Relaxed structures from a DFT study of an adlayer of RuCp on Ru(10-11)

They can include metastable forms and reference structures, such as a clean host or a free molecule. Learned potentials proposed many of the starting structures, and made any amorphous part.

A slab (C40H40Ru104), relaxed in rev-vdW-DF2 with the first 48 atoms held:
184
Lattice="12.7002 0 0 -2.2867 12.4927 0 0 0 27.5" pbc="T T F"
Ru -0.196 1.928 6
Ru 6.154 1.928 6
Ru 1.54 4.01 6
Ru 7.89 4.01 6
Ru 3.275 6.092 6
Ru 9.625 6.092 6
Ru -1.339 8.174 6
Ru 5.011 8.174 6
Ru 0.396 10.256 6
Ru 6.746 10.256 6
Ru 2.132 12.338 6
Ru 8.482 12.338 6
Ru 2.401 1.528 6.343
Ru 8.751 1.528 6.343
Ru 4.136 3.61 6.343
Ru 10.486 3.61 6.343
Ru -0.478 5.692 6.343
Ru 5.872 5.692 6.343
Ru 1.257 7.774 6.343
Ru 7.607 7.774 6.343
Ru 2.993 9.856 6.343
Ru 9.343 9.856 6.343
Ru -1.622 11.938 6.343
Ru 4.728 11.938 6.343
Ru 4.419 1.61 8.058
Ru 10.769 1.61 8.058
Ru -0.196 3.692 8.058
Ru 6.154 3.692 8.058
Ru 1.54 5.774 8.058
Ru 7.89 5.774 8.058
Ru 3.275 7.856 8.058
Ru 9.625 7.856 8.058
Ru -1.339 9.939 8.058
Ru 5.011 9.939 8.058
Ru 0.396 12.021 8.058
Ru 6.746 12.021 8.058
Ru 0.665 1.21 8.401
Ru 7.015 1.21 8.401
Ru 2.401 3.292 8.401
Ru 8.751 3.292 8.401
Ru 4.136 5.374 8.401
Ru 10.486 5.374 8.401
Ru -0.478 7.456 8.401
Ru 5.872 7.456 8.401
Ru 1.257 9.539 8.401
Ru 7.607 9.539 8.401
Ru 2.993 11.621 8.401
Ru 9.343 11.621 8.401
Ru 2.692 1.279 10.105
Ru 9.032 1.282 10.114
Ru 4.4 3.387 10.141
Ru 10.746 3.384 10.13
Ru -0.201 5.467 10.111
Ru 6.165 5.473 10.1
Ru 1.548 7.54 10.095
Ru 7.888 7.53 10.109
Ru 3.255 9.611 10.138
Ru 9.613 9.625 10.121
Ru -1.345 11.722 10.121
Ru 5.012 11.713 10.167
Ru 4.125 7.119 10.446
Ru 5.265 0.902 10.496
Ru 11.614 0.908 10.496
Ru 0.649 2.983 10.475
Ru 7.011 2.977 10.506
Ru 2.371 5.07 10.486
Ru 8.746 5.055 10.498
Ru 10.478 7.148 10.495
Ru -0.469 9.225 10.497
Ru 5.867 9.252 10.479
Ru 1.245 11.303 10.502
Ru 7.604 11.328 10.492
Ru 2.697 3.057 12.149
Ru 4.444 5.125 12.111
Ru 6.15 7.196 12.095
Ru 7.891 9.332 12.122
Ru 7.308 0.945 12.177
Ru 0.943 0.974 12.154
Ru 9.039 3.073 12.181
Ru 10.724 5.113 12.229
Ru -0.165 7.202 12.198
Ru 1.554 9.282 12.23
Ru 3.264 11.36 12.207
Ru 9.659 11.403 12.189
Ru 5.303 2.638 12.449
Ru 11.655 2.686 12.442
Ru 4.168 8.833 12.445
Ru 9.858 0.536 12.5
Ru 3.575 0.64 12.459
Ru 0.657 4.718 12.485
Ru 6.998 4.729 12.475
Ru 2.426 6.826 12.482
Ru 8.767 6.857 12.471
Ru 10.524 8.878 12.476
Ru -0.489 10.946 12.467
Ru 5.85 10.954 12.617
Ru 2.714 4.827 14.032
Ru 10.912 6.874 14.003
Ru 11.745 0.759 14.169
Ru 8.151 10.947 14.171
Ru 8.801 5.07 14.25
H -1.548 10.94 14.341
Ru 1.502 11.222 14.251
Ru 6.081 0.117 14.383
H 11.536 3.815 14.363
Ru 3.652 9.919 14.436
H 5.353 3.526 14.467
H 7.853 8.067 14.489
H 1.797 0.869 14.646
H 7.536 2.541 14.84
C 11.668 2.856 14.903
C -0.609 11.156 14.891
H 8.875 0.192 15.03
C 4.481 3.921 15.004
H 1.151 2.659 15.054
H -0.001 7.606 15.109
H 2.348 7.719 15.052
C 8.041 8.949 15.093
H 10.281 9.09 15.055
C -0.119 12.479 15.145
H 3.2 2.136 15.218
H 5.008 7.938 15.214
H 9.562 2.282 15.262
H 5.06 6.053 15.306
C 7.219 1.674 15.409
C 0.189 2.305 15.392
C 9.325 9.499 15.389
C 7.924 0.436 15.496
C 10.599 2.115 15.491
C 3.367 3.172 15.472
C 4.359 5.258 15.495
H 0.526 5.13 15.555
H 6.834 6.798 15.665
H 6.003 9.604 15.68
C 0.133 10.264 15.733
C 2.88 8.28 15.827
H 0.023 9.196 15.791
C 7.067 9.745 15.75
C 7.595 6.057 15.873
C -0.585 7.032 15.864
C 4.311 8.326 15.963
H 6.42 4.175 16.05
C 7.376 4.669 16.08
C 8.978 6.308 16.118
C 6.034 1.554 16.203
H 9.446 7.279 16.186
C 9.135 10.63 16.23
C 0.864 12.405 16.155
C -0.12 1.292 16.338
C 2.573 4.033 16.268
C 3.179 5.319 16.284
C 0.033 5.784 16.267
C 4.854 12.039 16.302
C 11.163 1.179 16.394
H 5.302 2.327 16.398
C 8.598 4.082 16.49
C 9.599 5.068 16.475
C 7.735 10.769 16.465
C 1.032 11.042 16.511
H 3.65 0.763 16.597
H 5.095 11.029 16.61
H 10.64 4.931 16.739
H 9.933 11.226 16.658
C 6.011 0.258 16.766
H 8.719 3.054 16.808
H 1.664 3.765 16.794
H 2.796 6.178 16.823
H 0.59 0.708 16.917
H 10.608 0.525 17.051
C -1.074 7.636 17.103
C 2.343 8.47 17.146
H 7.25 11.498 17.103
H 11.115 8.592 17.199
H 1.728 10.646 17.243
C 4.612 8.587 17.328
H 1.29 8.402 17.414
H 2.992 12.353 17.458
C -0.101 5.627 17.629
H 5.609 8.7 17.753
C 3.398 8.659 18.043
C -0.801 6.777 18.144
H 0.237 4.781 18.228
H 3.303 8.832 19.114
H -1.075 6.935 19.187
